Relaxed structures from a DFT study of one Ca atom on free-standing pristine monolayer 1H-WS2

They can include metastable forms and reference structures, such as a clean host or a free molecule. Learned potentials proposed many of the starting structures, and made any amorphous part.

A slab (CaS54W27), relaxed in r2SCAN+rVV10:
82
Lattice="14.2655 8.2362 0 -14.2655 8.2362 0 0 0 17" pbc="T T F"
S -1.586 0.917 5.923
S 1.584 0.917 5.923
S -6.348 3.665 5.897
S -3.178 3.663 5.902
S -0.001 3.653 5.912
S 3.176 3.663 5.902
S 6.345 3.665 5.897
S -11.102 6.409 5.914
S -7.933 6.411 5.9
S -4.76 6.407 5.895
S -1.587 6.399 5.9
S 1.584 6.399 5.9
S 4.757 6.407 5.895
S 7.931 6.411 5.9
S 11.1 6.41 5.913
S -3.171 9.148 5.895
S -0.001 9.142 5.898
S 3.169 9.148 5.896
S -9.506 9.155 5.901
S -6.338 9.154 5.896
S 6.335 9.154 5.896
S 9.503 9.155 5.901
S -4.75 11.899 5.901
S -1.584 11.89 5.9
S 1.582 11.89 5.9
S 4.747 11.899 5.901
S -0.001 14.639 5.927
W -0.001 1.84 7.482
W -7.931 4.579 7.459
W -4.765 4.582 7.459
W -1.59 4.574 7.467
W 1.587 4.574 7.467
W 4.763 4.582 7.459
W 7.928 4.579 7.459
W -12.673 7.32 7.482
W -9.51 7.328 7.467
W -6.342 7.324 7.457
W -3.174 7.319 7.457
W -0.001 7.315 7.459
W 3.172 7.318 7.457
W 6.34 7.323 7.457
W 9.507 7.327 7.466
W 12.67 7.32 7.482
W -11.075 10.076 7.464
W -7.918 10.071 7.459
W -4.753 10.066 7.457
W -1.587 10.058 7.459
W 1.585 10.058 7.459
W 4.751 10.066 7.457
W 7.916 10.071 7.459
W 11.073 10.077 7.464
W -3.165 12.806 7.467
W -0.001 12.784 7.464
W 3.163 12.806 7.467
S -1.612 0.933 9.034
S 1.61 0.933 9.034
S -6.349 3.666 9.02
S -3.187 3.674 9.025
S -0.001 3.676 9.037
S 3.185 3.674 9.025
S 6.346 3.666 9.02
S -11.082 6.398 9.036
S -7.924 6.409 9.021
S -4.76 6.41 9.019
S -1.589 6.408 9.021
S 1.587 6.408 9.021
S 4.758 6.41 9.019
S 7.922 6.409 9.021
S 11.08 6.398 9.036
S -3.174 9.146 9.019
S -0.001 9.141 9.019
S 3.172 9.146 9.019
S -9.492 9.157 9.027
S -6.335 9.153 9.018
S 6.333 9.153 9.018
S 9.489 9.157 9.026
S -4.756 11.892 9.02
S -1.589 11.877 9.027
S 1.587 11.877 9.028
S 4.754 11.892 9.02
S -0.001 14.61 9.032
Ca -0.001 16.469 11.105

A slab (CaS54W27), relaxed in r2SCAN+rVV10:
82
Lattice="14.2655 8.2362 0 -14.2655 8.2362 0 0 0 17" pbc="T T F"
S -1.562 0.907 5.936
S 0.018 3.643 5.936
S -6.326 3.653 5.903
S -3.157 3.652 5.911
S 3.193 3.652 5.911
S -7.913 6.398 5.903
S -4.742 6.397 5.903
S -1.571 6.388 5.909
S 1.608 6.388 5.909
S 4.779 6.397 5.903
S 7.949 6.398 5.903
S -12.667 9.143 5.936
S -9.496 9.147 5.909
S -6.324 9.142 5.899
S -3.152 9.137 5.899
S 0.018 9.133 5.903
S 3.189 9.137 5.899
S 6.361 9.142 5.899
S 9.532 9.147 5.909
S -7.903 11.889 5.903
S -4.734 11.887 5.899
S -1.566 11.88 5.903
S 1.602 11.88 5.903
S 4.771 11.886 5.899
S -3.144 14.63 5.909
S 0.018 14.625 5.911
S 3.18 14.63 5.909
W -3.166 1.833 7.478
W 0.018 1.819 7.501
W -4.746 4.57 7.468
W -1.586 4.569 7.478
W 1.623 4.569 7.478
W 4.783 4.57 7.468
W -9.495 7.311 7.467
W -6.326 7.314 7.462
W -3.157 7.312 7.464
W 0.018 7.306 7.467
W 3.194 7.312 7.464
W 6.363 7.314 7.462
W 9.532 7.312 7.467
W -1.568 10.05 7.462
W 1.604 10.05 7.462
W -11.063 10.069 7.478
W -7.902 10.059 7.464
W -4.737 10.055 7.46
W 4.773 10.055 7.46
W 7.939 10.059 7.464
W -6.317 12.802 7.462
W -3.151 12.795 7.464
W 0.018 12.79 7.468
W 3.188 12.795 7.464
W 6.353 12.802 7.462
W -1.561 15.527 7.478
W 1.598 15.527 7.478
S -3.17 3.66 9.044
S 0.018 3.691 9.042
S 3.207 3.66 9.043
S -7.908 6.395 9.023
S -4.746 6.403 9.025
S -1.576 6.408 9.03
S 1.612 6.408 9.03
S 4.782 6.403 9.025
S 7.944 6.395 9.023
S -12.626 9.119 9.042
S -9.476 9.141 9.03
S -6.32 9.142 9.023
S -3.155 9.141 9.023
S 0.018 9.139 9.023
S 3.191 9.141 9.023
S 6.356 9.142 9.023
S 9.513 9.141 9.03
S 12.663 9.119 9.042
S -7.895 11.889 9.025
S -4.737 11.883 9.023
S -1.57 11.874 9.025
S 1.606 11.874 9.025
S 4.773 11.883 9.023
S 7.932 11.889 9.025
S -3.159 14.617 9.03
S 0.018 14.609 9.043
S 3.195 14.617 9.03
Ca 0.019 1.819 11.101
